Relaxed structures from a DFT study of rutile TiO2; (101) film at +3% biaxial strain

They can include metastable forms, forms that only their symmetry keeps from distorting, and reference structures, such as a clean host or a free molecule. Many lattices were held, and may come from another functional. Learned potentials proposed many of the starting structures, and made any amorphous part.

A crystal, started in the rutile structure (TiO2), loosely relaxed in PBEsol while clamped as a (101) film:
{"group": "Pc", "cell": {"a": 2.93, "b": 4.731, "c": 5.397, "beta": 120.31}, "sites": [["O", "2a", 0.3285, 0.4406, 0.3056], ["O", "2a", 0.714, 0.0555, 0.6988], ["Ti", "2a", 0.9673, 0.2463, 0.4843]]}

A crystal, started in the rutile structure (16 O and 8 Ti atoms), relaxed in PBEsol while clamped as a (101) film:
24
Lattice="4.6811 4.7311 -0.1048 4.6811 -4.7307 -0.1048 -4.5815 -0.0006 -5.7403" pbc="T T T"
O -1.33 3.257 -5.811
Ti 2.566 -2.342 -4.456
O 3.849 0.903 -4.51
O 0.983 -0.913 -4.404
O -0.839 0.901 -4.398
Ti 2.264 2.335 -4.445
O 0.996 3.816 -4.413
O 1.472 -3.28 -2.983
O 3.31 -1.474 -2.99
Ti 4.704 0.146 -3.042
O 1.479 1.461 -2.986
O 3.305 3.272 -2.994
Ti 0.078 -0.158 -2.947
O 3.788 -3.832 -1.573
O 5.621 -0.915 -1.587
O 3.803 0.898 -1.581
Ti 2.446 -2.505 -1.533
O 0.938 -0.896 -1.473
Ti 2.284 2.499 -1.536
O 6.119 1.461 -0.18
O 3.257 -1.455 -0.082
Ti 4.545 -0.083 -0.115
O 1.426 1.459 -0.066
Ti 0.135 0.082 -0.015

A crystal, started in the rutile structure (16 O and 8 Ti atoms), relaxed in r2SCAN+rVV10 while clamped as a (101) film:
24
Lattice="4.668 4.7215 -0.1048 4.668 -4.7213 -0.1048 -4.5614 -0.0003 -5.7638" pbc="T T T"
O -1.315 3.253 -5.833
Ti 2.546 -2.334 -4.473
O 3.839 0.903 -4.524
Ti 2.282 2.327 -4.463
O 0.991 -0.912 -4.42
O -0.834 0.898 -4.417
O 1.002 3.81 -4.431
Ti 4.691 0.127 -3.054
O 1.47 -3.273 -2.994
O 3.309 -1.469 -3.006
Ti 0.085 -0.138 -2.959
O 1.474 1.457 -3
O 3.301 3.266 -3.005
O 3.776 -3.823 -1.578
O 5.61 -0.913 -1.593
O 3.789 0.897 -1.589
Ti 2.43 -2.489 -1.537
O 0.943 -0.896 -1.482
Ti 2.291 2.483 -1.541
O 6.097 1.455 -0.177
O 3.252 -1.453 -0.082
Ti 4.543 -0.072 -0.117
O 1.419 1.455 -0.067
Ti 0.124 0.069 -0.016

A crystal, started in the rutile structure (16 O and 8 Ti atoms), relaxed in LDA while clamped as a (101) film:
24
Lattice="4.6273 4.6881 -0.1058 4.6273 -4.688 -0.1058 -4.5059 -0.0002 -5.6961" pbc="T T T"
O -1.279 3.235 -5.765
O 3.809 0.896 -4.482
Ti 2.517 -2.324 -4.424
O 1.002 -0.905 -4.371
O -0.815 0.895 -4.364
Ti 2.292 2.317 -4.416
O 1.004 3.781 -4.371
O 1.461 -3.247 -2.97
O 3.289 -1.452 -2.964
Ti 4.664 0.107 -3.021
O 1.467 1.44 -2.966
O 3.285 3.24 -2.974
Ti 0.088 -0.117 -2.923
O 3.746 -3.797 -1.571
O 5.566 -0.906 -1.577
O 3.753 0.897 -1.573
Ti 2.402 -2.446 -1.521
O 0.944 -0.897 -1.459
Ti 2.287 2.441 -1.524
O 6.035 1.44 -0.184
O 3.224 -1.444 -0.074
Ti 4.529 -0.061 -0.119
O 1.406 1.445 -0.067
Ti 0.098 0.058 -0.016
